Relaxed structures: monolayer α-In2Se3 (octahedral In down) on Fe(100)

The learned potential PET-MAD placed the sheet on the contact. DFT then relaxed the sheet and the contact's outer planes.

The sheet on a slab of the contact (Fe35In6Se9), relaxed in r2SCAN+rVV10:
50
Lattice="4.0278 0 0 -2.0139 10.4646 0 0 0 30.6968" pbc="T T F"
Fe 0 0 6.219
Fe 2.014 2.093 6.219
Fe 0 4.186 6.219
Fe 2.014 6.279 6.219
Fe 0 8.372 6.219
Fe 2.014 0 7.532
Fe 0 2.093 7.532
Fe 2.014 4.186 7.532
Fe 0 6.279 7.532
Fe 2.014 8.372 7.532
Fe 0 0 8.96
Fe 2.014 2.093 8.96
Fe 0 4.186 8.96
Fe 2.014 6.279 8.96
Fe 0 8.372 8.96
Fe 2.014 0 10.364
Fe 0 2.093 10.364
Fe 2.014 4.186 10.364
Fe 0 6.279 10.364
Fe 2.014 8.372 10.364
Fe 0 0 11.776
Fe 2.014 2.093 11.776
Fe 0 4.186 11.776
Fe 2.014 6.279 11.776
Fe 0 8.372 11.776
Fe 0.006 2.075 13.19
Fe 2.011 4.184 13.163
Fe 0.011 6.303 13.195
Fe 2.005 8.376 13.161
Fe 0 10.457 13.156
Fe -0.003 4.186 14.487
Fe -0.038 8.439 14.597
Fe 1.996 10.449 14.585
Fe 2.038 1.887 14.679
Fe 2.058 6.463 14.655
Se 1.988 4.182 15.796
Se 3.291 0.828 16.703
Se -0.946 7.649 16.718
In 1.253 8.986 18.296
In 1.156 2.314 18.491
In -0.638 5.241 18.506
Se -0.74 10.045 19.758
Se 1.345 6.736 19.998
Se 3.271 2.984 20.791
In -0.745 8.032 21.696
In 1.258 4.367 22.348
In 3.28 1.234 22.797
Se 1.266 9.144 23.126
Se -0.75 5.852 23.297
Se 1.267 2.297 24.104
